Relaxed structures from a DFT study of Ti(cyclo[CCHCHCHCH])(N(CH3)2)3 adsorbed on Si-terminated C49-TiSi2(021) (axes a < c < b)

They can include metastable forms and reference structures, such as a clean host or a free molecule. Learned potentials proposed many of the starting structures, and made any amorphous part.

A slab (C11H22N3Si84Ti43, net moment 0.4 μB), relaxed in rev-vdW-DF2 with the first 70 atoms held:
163
Lattice="14.5656 0 0 -6.4782 13.0456 0 0 0 27.5" pbc="T T F"
Si 7.088 1.365 6
Si 4.082 3.228 6
Si 1.076 5.092 6
Si -1.93 6.956 6
Si 9.629 8.819 6
Si 6.623 10.683 6
Si 3.616 12.547 6
Si 0.186 0.299 6.371
Si 11.745 2.163 6.371
Si 8.739 4.027 6.371
Si 5.732 5.89 6.371
Si 2.726 7.754 6.371
Si -0.28 9.618 6.371
Si -3.286 11.481 6.371
Ti 4.557 0.638 7.026
Ti 1.551 2.502 7.026
Ti -1.455 4.365 7.026
Ti 10.104 6.229 7.026
Ti 7.098 8.092 7.026
Ti 4.091 9.956 7.026
Ti 1.085 11.82 7.026
Ti 9.312 1.595 7.299
Ti 6.306 3.459 7.299
Ti 3.3 5.322 7.299
Ti 0.293 7.186 7.299
Ti -2.713 9.05 7.299
Ti 8.846 10.913 7.299
Ti 5.84 12.777 7.299
Si 2.124 0.07 7.954
Si -0.882 1.933 7.954
Si 10.677 3.797 7.954
Si 7.671 5.661 7.954
Si 4.665 7.524 7.954
Si 1.658 9.388 7.954
Si -1.348 11.252 7.954
Si 6.78 0.868 8.325
Si 3.774 2.732 8.325
Si 0.768 4.595 8.325
Si -2.238 6.459 8.325
Si 9.321 8.323 8.325
Si 6.315 10.186 8.325
Si 3.309 12.05 8.325
Si 10.971 0.914 9.162
Si 7.964 2.778 9.162
Si 4.958 4.641 9.162
Si 1.952 6.505 9.162
Si -1.054 8.369 9.162
Si -4.061 10.232 9.162
Si 7.499 12.096 9.162
Si 1.062 1.712 9.533
Si 12.621 3.576 9.533
Si 9.615 5.44 9.533
Si 6.608 7.303 9.533
Si 3.602 9.167 9.533
Si 0.596 11.031 9.533
Si -2.41 12.894 9.533
Ti 8.439 0.187 10.188
Ti 5.433 2.051 10.188
Ti 2.427 3.915 10.188
Ti -0.579 5.778 10.188
Ti -3.586 7.642 10.188
Ti 7.974 9.506 10.188
Ti 4.967 11.369 10.188
Ti 13.194 1.145 10.46
Ti 10.188 3.008 10.46
Ti 7.182 4.872 10.46
Ti 4.176 6.736 10.46
Ti 1.169 8.599 10.46
Ti -1.837 10.463 10.46
Ti -4.843 12.326 10.46
Si 3.001 1.48 11.133
Si -0.009 3.346 11.133
Si 11.553 5.203 11.132
Si 8.55 7.054 11.122
Si 5.526 8.914 11.144
Si 2.515 10.795 11.122
Si -0.478 12.661 11.132
Si 10.637 0.381 11.515
Si 7.624 2.238 11.52
Si 4.628 4.125 11.53
Si 1.637 5.979 11.53
Si -1.386 7.824 11.52
Si -4.389 9.696 11.515
Si 7.187 11.593 11.496
Si 0.27 0.435 12.329
Si 11.821 2.289 12.322
Si 8.818 4.147 12.309
Si 5.809 6.027 12.338
Si 2.815 7.883 12.338
Si -0.208 9.742 12.309
Si -3.207 11.606 12.322
Si 4.974 1.304 12.799
Si 1.966 3.171 12.78
Si -1.044 5.035 12.799
Si 10.537 6.881 12.802
Si 7.527 8.715 12.806
Si 4.458 10.617 12.806
Si 1.477 12.498 12.803
Ti 9.35 1.664 13.335
Ti 6.344 3.536 13.339
Ti 0.346 7.255 13.339
Ti -2.668 9.114 13.335
Ti 8.891 10.972 13.34
Ti 5.873 12.843 13.341
Ti 3.352 5.408 13.379
Ti 2.506 0.687 13.601
Ti -0.499 2.55 13.601
Ti 11.059 4.406 13.598
Ti 8.048 6.261 13.571
Ti 2.029 9.992 13.571
Ti -0.972 11.864 13.598
Ti 5.029 8.111 13.68
Si 6.415 10.347 14.205
Si 3.837 2.858 14.32
Si 0.853 4.707 14.32
Si 9.438 8.41 14.332
Si 3.335 12.193 14.332
Si 6.837 0.992 14.365
Si -2.152 6.565 14.364
Si 0.127 0.205 14.649
Si 11.688 2.055 14.639
Si 8.68 3.92 14.62
Si -0.349 9.518 14.62
Si -3.358 11.383 14.639
Si 5.75 5.834 14.796
Si 2.669 7.745 14.796
C 5.808 9.367 15.764
H 7.647 8.216 16.29
H 3.966 10.507 16.298
C 6.744 8.711 16.639
C 4.811 9.915 16.643
H 5.583 3.526 16.663
N 5.758 5.641 16.705
H 0.67 6.579 16.663
N 2.492 7.668 16.705
H 4.038 4.373 16.833
H 2.111 5.565 16.834
H 7.789 6.32 16.804
H 2.202 9.791 16.8
C 5.092 4.393 17.142
C 1.665 6.52 17.142
H 7.555 4.606 17.186
Ti 4.653 7.505 17.165
H 0.77 8.824 17.186
C 7.117 5.613 17.301
C 1.866 8.875 17.3
C 6.365 8.898 17.978
C 5.149 9.654 17.981
H 5.174 4.279 18.231
H 1.525 6.543 18.231
H 7.052 5.85 18.377
H 2.108 8.925 18.375
H 3.228 5.219 18.649
H 6.915 8.531 18.841
H 4.581 9.984 18.847
N 4.345 7.005 19.049
C 3.603 5.817 19.48
H 4.244 5.166 20.106
H 2.739 6.108 20.108
H 5.325 8.572 20.146
C 4.759 7.653 20.294
H 5.384 6.965 20.897
H 3.874 7.897 20.913

A slab (C11H22N3Si84Ti43), relaxed in rev-vdW-DF2 with the first 70 atoms held:
163
Lattice="14.5656 0 0 -6.4782 13.0456 0 0 0 27.5" pbc="T T F"
Si 7.088 1.365 6
Si 4.082 3.228 6
Si 1.076 5.092 6
Si -1.93 6.956 6
Si 9.629 8.819 6
Si 6.623 10.683 6
Si 3.616 12.547 6
Si 0.186 0.299 6.371
Si 11.745 2.163 6.371
Si 8.739 4.027 6.371
Si 5.732 5.89 6.371
Si 2.726 7.754 6.371
Si -0.28 9.618 6.371
Si -3.286 11.481 6.371
Ti 4.557 0.638 7.026
Ti 1.551 2.502 7.026
Ti -1.455 4.365 7.026
Ti 10.104 6.229 7.026
Ti 7.098 8.092 7.026
Ti 4.091 9.956 7.026
Ti 1.085 11.82 7.026
Ti 9.312 1.595 7.299
Ti 6.306 3.459 7.299
Ti 3.3 5.322 7.299
Ti 0.293 7.186 7.299
Ti -2.713 9.05 7.299
Ti 8.846 10.913 7.299
Ti 5.84 12.777 7.299
Si 2.124 0.07 7.954
Si -0.882 1.933 7.954
Si 10.677 3.797 7.954
Si 7.671 5.661 7.954
Si 4.665 7.524 7.954
Si 1.658 9.388 7.954
Si -1.348 11.252 7.954
Si 6.78 0.868 8.325
Si 3.774 2.732 8.325
Si 0.768 4.595 8.325
Si -2.238 6.459 8.325
Si 9.321 8.323 8.325
Si 6.315 10.186 8.325
Si 3.309 12.05 8.325
Si 10.971 0.914 9.162
Si 7.964 2.778 9.162
Si 4.958 4.641 9.162
Si 1.952 6.505 9.162
Si -1.054 8.369 9.162
Si -4.061 10.232 9.162
Si 7.499 12.096 9.162
Si 1.062 1.712 9.533
Si 12.621 3.576 9.533
Si 9.615 5.44 9.533
Si 6.608 7.303 9.533
Si 3.602 9.167 9.533
Si 0.596 11.031 9.533
Si -2.41 12.894 9.533
Ti 8.439 0.187 10.188
Ti 5.433 2.051 10.188
Ti 2.427 3.915 10.188
Ti -0.579 5.778 10.188
Ti -3.586 7.642 10.188
Ti 7.974 9.506 10.188
Ti 4.967 11.369 10.188
Ti 13.194 1.145 10.46
Ti 10.188 3.008 10.46
Ti 7.182 4.872 10.46
Ti 4.176 6.736 10.46
Ti 1.169 8.599 10.46
Ti -1.837 10.463 10.46
Ti -4.843 12.326 10.46
Si 2.992 1.472 11.137
Si -0.023 3.342 11.128
Si 11.555 5.206 11.126
Si 8.541 7.065 11.14
Si 5.536 8.937 11.126
Si 2.538 10.785 11.128
Si -0.478 12.653 11.137
Si 10.635 0.382 11.516
Si 7.637 2.315 11.524
Si 4.689 4.143 11.524
Si 1.625 5.968 11.516
Si -1.388 7.816 11.517
Si -4.407 9.674 11.51
Si 7.152 11.551 11.517
Si 0.25 0.417 12.316
Si 11.828 2.29 12.312
Si 8.824 4.181 12.327
Si 5.833 6.035 12.326
Si 2.802 7.885 12.311
Si -0.203 9.727 12.316
Si -3.224 11.582 12.3
Si 4.961 1.289 12.831
Si 1.906 3.159 12.797
Si -1.031 5.036 12.819
Si 10.512 6.889 12.812
Si 7.507 8.752 12.812
Si 4.503 10.634 12.819
Si 1.516 12.43 12.797
Ti 9.352 1.67 13.333
Ti 3.348 5.391 13.333
Ti 0.341 7.249 13.343
Ti -2.674 9.097 13.315
Ti 8.872 10.969 13.314
Ti 5.875 12.848 13.343
Ti 2.487 0.635 13.561
Ti -0.509 2.546 13.609
Ti 6.385 3.587 13.602
Ti 11.053 4.413 13.56
Ti 8.043 6.262 13.599
Ti 5.049 8.135 13.559
Ti 2.041 9.994 13.609
Ti -1.003 11.828 13.561
Si 6.936 1.024 14.229
Si 3.844 2.939 14.232
Si 0.849 4.712 14.367
Si -2.178 6.563 14.351
Si 9.381 8.42 14.352
Si 6.381 10.286 14.351
Si 3.377 12.175 14.367
Si 0.113 0.19 14.629
Si 11.671 2.076 14.625
Si 2.681 7.649 14.625
Si -0.346 9.504 14.629
Si -3.393 11.31 14.596
Si 8.825 3.974 14.789
Si 5.645 5.944 14.788
C 5.763 2.581 15.954
C 6.311 1.171 16.094
C 4.256 2.442 16.097
C 5.17 0.34 16.555
C 4.023 1.049 16.556
H 7.227 1.064 16.699
H 3.752 3.212 16.703
N 8.882 3.999 16.7
Ti 6.756 4.189 16.654
N 5.633 6.005 16.698
H 3.037 0.669 16.832
H 8.979 1.878 16.844
H 3.694 5.138 16.832
H 9.282 6.094 16.759
H 7.325 7.303 16.77
H -1.207 12.333 16.829
H 10.717 5.064 16.91
H 5.759 8.123 16.899
C 9.655 5.159 17.201
C 6.317 7.218 17.201
H 10.483 2.72 17.261
C 9.383 2.769 17.343
C 4.306 5.897 17.335
H 3.768 6.858 17.252
H 9.592 5.21 18.3
H 6.377 7.191 18.301
H 9.097 2.751 18.407
H 4.413 5.633 18.4
H 5.356 1.901 18.535
N 6.456 3.701 18.502
H 7.54 5.483 18.928
C 5.805 2.626 19.221
C 7.035 4.65 19.441
H 6.525 2.089 19.873
H 5.008 3.017 19.887
H 7.785 4.166 20.099
H 6.261 5.092 20.102

A slab (C11H22N3Si84Ti43), relaxed in rev-vdW-DF2 with the first 70 atoms held:
163
Lattice="14.5656 0 0 -6.4782 13.0456 0 0 0 27.5" pbc="T T F"
Si 7.088 1.365 6
Si 4.082 3.228 6
Si 1.076 5.092 6
Si -1.93 6.956 6
Si 9.629 8.819 6
Si 6.623 10.683 6
Si 3.616 12.547 6
Si 0.186 0.299 6.371
Si 11.745 2.163 6.371
Si 8.739 4.027 6.371
Si 5.732 5.89 6.371
Si 2.726 7.754 6.371
Si -0.28 9.618 6.371
Si -3.286 11.481 6.371
Ti 4.557 0.638 7.026
Ti 1.551 2.502 7.026
Ti -1.455 4.365 7.026
Ti 10.104 6.229 7.026
Ti 7.098 8.092 7.026
Ti 4.091 9.956 7.026
Ti 1.085 11.82 7.026
Ti 9.312 1.595 7.299
Ti 6.306 3.459 7.299
Ti 3.3 5.322 7.299
Ti 0.293 7.186 7.299
Ti -2.713 9.05 7.299
Ti 8.846 10.913 7.299
Ti 5.84 12.777 7.299
Si 2.124 0.07 7.954
Si -0.882 1.933 7.954
Si 10.677 3.797 7.954
Si 7.671 5.661 7.954
Si 4.665 7.524 7.954
Si 1.658 9.388 7.954
Si -1.348 11.252 7.954
Si 6.78 0.868 8.325
Si 3.774 2.732 8.325
Si 0.768 4.595 8.325
Si -2.238 6.459 8.325
Si 9.321 8.323 8.325
Si 6.315 10.186 8.325
Si 3.309 12.05 8.325
Si 10.971 0.914 9.162
Si 7.964 2.778 9.162
Si 4.958 4.641 9.162
Si 1.952 6.505 9.162
Si -1.054 8.369 9.162
Si -4.061 10.232 9.162
Si 7.499 12.096 9.162
Si 1.062 1.712 9.533
Si 12.621 3.576 9.533
Si 9.615 5.44 9.533
Si 6.608 7.303 9.533
Si 3.602 9.167 9.533
Si 0.596 11.031 9.533
Si -2.41 12.894 9.533
Ti 8.439 0.187 10.188
Ti 5.433 2.051 10.188
Ti 2.427 3.915 10.188
Ti -0.579 5.778 10.188
Ti -3.586 7.642 10.188
Ti 7.974 9.506 10.188
Ti 4.967 11.369 10.188
Ti 13.194 1.145 10.46
Ti 10.188 3.008 10.46
Ti 7.182 4.872 10.46
Ti 4.176 6.736 10.46
Ti 1.169 8.599 10.46
Ti -1.837 10.463 10.46
Ti -4.843 12.326 10.46
Si 2.993 1.469 11.146
Si -0.006 3.339 11.136
Si 11.547 5.205 11.136
Si 8.541 7.064 11.149
Si 5.536 8.93 11.139
Si 2.531 10.797 11.137
Si -0.48 12.652 11.143
Si 10.629 0.373 11.519
Si 7.625 2.233 11.52
Si 4.62 4.097 11.521
Si 1.622 5.959 11.519
Si -1.369 7.832 11.502
Si -4.366 9.737 11.487
Si 7.156 11.575 11.504
Si 0.265 0.448 12.302
Si 11.814 2.283 12.322
Si 8.81 4.146 12.318
Si 5.806 6.007 12.323
Si 2.805 7.871 12.324
Si -0.183 9.755 12.306
Si -3.209 11.604 12.34
Si 4.959 1.284 12.818
Si 1.964 3.154 12.831
Si -1.034 5.02 12.791
Si 7.508 8.767 12.844
Si 4.495 10.625 12.804
Si 1.486 12.479 12.824
Si 10.515 6.903 12.858
Ti 9.345 1.655 13.342
Ti 6.338 3.512 13.338
Ti 3.341 5.38 13.348
Ti 0.341 7.248 13.329
Ti -2.622 9.114 13.287
Ti 8.87 11.024 13.283
Ti 5.875 12.85 13.332
Ti 2.51 0.618 13.623
Ti -0.509 2.55 13.604
Ti 11.054 4.412 13.596
Ti 8.038 6.254 13.593
Ti 5.051 8.137 13.611
Ti 2.041 9.998 13.604
Ti -1.023 11.844 13.617
Si 9.531 8.687 14.248
Si -2.115 6.576 14.317
Si 6.369 10.341 14.339
Si 6.824 0.956 14.374
Si 3.836 2.802 14.379
Si 0.832 4.706 14.364
Si 3.371 12.16 14.364
Si 0.106 0.207 14.607
Si 11.676 2.07 14.638
Si 8.671 3.909 14.63
Si 5.666 5.784 14.64
Si 2.669 7.651 14.64
Si -0.338 9.506 14.613
Si -3.408 11.246 14.79
C 9.157 8.143 16.006
H 10.328 6.261 16.207
C 9.67 6.99 16.671
H 7.833 9.775 16.795
N -3.524 10.982 16.752
H -1.381 11.092 16.822
H -4.457 12.905 16.827
C 8.386 8.856 16.985
H -5.587 11.539 16.952
H -2.203 12.652 16.993
H -0.567 8.269 17.09
H -1.501 5.969 17.152
C -4.592 11.892 17.25
C -2.257 11.584 17.267
Ti -3.922 8.92 17.743
H 11.48 5.683 17.911
N -2.454 7.711 17.883
C -2.177 6.288 17.968
C 9.233 6.998 18.017
C -1.201 8.451 17.981
H -1.368 9.533 18.062
C 8.422 8.144 18.203
H -4.533 11.976 18.343
H -2.224 11.5 18.367
H 9.474 6.261 18.781
H -1.67 6.064 18.927
H -0.626 8.141 18.874
H 7.922 8.424 19.127
H 8.746 10.624 19.404
N -3.959 9.601 19.564
C -5.076 10.327 20.152
H -2.212 8.614 20.253
C -3.063 9.185 20.633
H -4.722 11.245 20.661
H 8.977 9.711 20.92
H -2.677 10.065 21.185
H -3.598 8.553 21.371

A slab (C11H22N3Si84Ti43), relaxed in rev-vdW-DF2 with the first 70 atoms held:
163
Lattice="14.5656 0 0 -6.4782 13.0456 0 0 0 27.5" pbc="T T F"
Si 7.088 1.365 6
Si 4.082 3.228 6
Si 1.076 5.092 6
Si -1.93 6.956 6
Si 9.629 8.819 6
Si 6.623 10.683 6
Si 3.616 12.547 6
Si 0.186 0.299 6.371
Si 11.745 2.163 6.371
Si 8.739 4.027 6.371
Si 5.732 5.89 6.371
Si 2.726 7.754 6.371
Si -0.28 9.618 6.371
Si -3.286 11.481 6.371
Ti 4.557 0.638 7.026
Ti 1.551 2.502 7.026
Ti -1.455 4.365 7.026
Ti 10.104 6.229 7.026
Ti 7.098 8.092 7.026
Ti 4.091 9.956 7.026
Ti 1.085 11.82 7.026
Ti 9.312 1.595 7.299
Ti 6.306 3.459 7.299
Ti 3.3 5.322 7.299
Ti 0.293 7.186 7.299
Ti -2.713 9.05 7.299
Ti 8.846 10.913 7.299
Ti 5.84 12.777 7.299
Si 2.124 0.07 7.954
Si -0.882 1.933 7.954
Si 10.677 3.797 7.954
Si 7.671 5.661 7.954
Si 4.665 7.524 7.954
Si 1.658 9.388 7.954
Si -1.348 11.252 7.954
Si 6.78 0.868 8.325
Si 3.774 2.732 8.325
Si 0.768 4.595 8.325
Si -2.238 6.459 8.325
Si 9.321 8.323 8.325
Si 6.315 10.186 8.325
Si 3.309 12.05 8.325
Si 10.971 0.914 9.162
Si 7.964 2.778 9.162
Si 4.958 4.641 9.162
Si 1.952 6.505 9.162
Si -1.054 8.369 9.162
Si -4.061 10.232 9.162
Si 7.499 12.096 9.162
Si 1.062 1.712 9.533
Si 12.621 3.576 9.533
Si 9.615 5.44 9.533
Si 6.608 7.303 9.533
Si 3.602 9.167 9.533
Si 0.596 11.031 9.533
Si -2.41 12.894 9.533
Ti 8.439 0.187 10.188
Ti 5.433 2.051 10.188
Ti 2.427 3.915 10.188
Ti -0.579 5.778 10.188
Ti -3.586 7.642 10.188
Ti 7.974 9.506 10.188
Ti 4.967 11.369 10.188
Ti 13.194 1.145 10.46
Ti 10.188 3.008 10.46
Ti 7.182 4.872 10.46
Ti 4.176 6.736 10.46
Ti 1.169 8.599 10.46
Ti -1.837 10.463 10.46
Ti -4.843 12.326 10.46
Si 2.981 1.477 11.123
Si -0.02 3.346 11.129
Si 11.553 5.208 11.137
Si 8.546 7.073 11.135
Si 5.542 8.927 11.127
Si 2.54 10.781 11.118
Si -0.485 12.647 11.153
Si 10.641 0.377 11.515
Si 7.652 2.276 11.497
Si 4.624 4.105 11.515
Si 1.61 5.966 11.519
Si -1.379 7.852 11.528
Si -4.376 9.709 11.527
Si 7.165 11.552 11.517
Si 0.255 0.425 12.309
Si 11.819 2.287 12.323
Si 8.823 4.164 12.328
Si 5.809 6.01 12.324
Si 2.807 7.871 12.307
Si -0.2 9.77 12.331
Si -3.182 11.622 12.331
Si 4.917 1.309 12.815
Si 1.923 3.176 12.778
Si -1.043 5.037 12.805
Si 10.522 6.901 12.797
Si 7.505 8.761 12.791
Si 4.53 10.595 12.78
Si 1.529 12.435 12.8
Ti 9.351 1.654 13.343
Ti 6.341 3.52 13.345
Ti 3.334 5.382 13.333
Ti 0.335 7.264 13.348
Ti 8.89 10.981 13.332
Ti 5.88 12.837 13.336
Ti -2.658 9.127 13.359
Ti 2.486 0.67 13.581
Ti -0.514 2.549 13.594
Ti 11.058 4.415 13.605
Ti 8.054 6.279 13.603
Ti 5.048 8.128 13.594
Ti 2.042 9.982 13.568
Ti -0.974 11.846 13.712
Si 6.88 1.006 14.197
Si 3.753 2.888 14.315
Si -2.171 6.584 14.345
Si 9.389 8.452 14.322
Si 3.449 12.11 14.313
Si 0.826 4.715 14.362
Si 6.396 10.29 14.362
Si 0.106 0.201 14.619
Si 11.673 2.063 14.641
Si 8.68 3.932 14.648
Si 5.674 5.782 14.641
Si 2.676 7.635 14.617
Si -0.315 9.493 14.778
Si -3.396 11.361 14.761
C -0.22 13.02 15.757
H 4.605 1.468 16.206
H 1.809 12.142 16.277
C 5.58 1.07 16.485
H 1.728 10.143 16.503
C 1.027 12.852 16.533
H -3.543 9.039 16.649
N -3.511 11.162 16.63
Ti -1.333 11.316 16.619
N -0.264 9.408 16.697
H -1.889 8.04 16.827
H 2.521 0.184 16.908
H -5.357 12.133 17.002
H -0.295 7.325 17.103
H 1.603 8.473 17.088
C 1.146 9.475 17.154
H 9.513 9.801 17.166
C -3.952 9.884 17.213
C -0.914 8.22 17.291
C -4.289 12.244 17.265
C 7.575 0.759 17.542
C 6.399 1.543 17.504
H 8.408 0.883 18.234
H 6.161 2.374 18.168
H 1.231 9.835 18.188
H -3.629 9.826 18.268
H -1.05 8.331 18.379
H -4.19 12.188 18.357
H 4.079 0.453 18.52
N -1.319 11.661 18.554
H -0.344 9.899 19.243
C -1.874 12.836 19.212
C -0.637 10.892 19.584
H 5.416 0.386 19.675
H 0.273 11.422 19.938
H -2.566 12.538 20.025
H -1.294 10.759 20.465
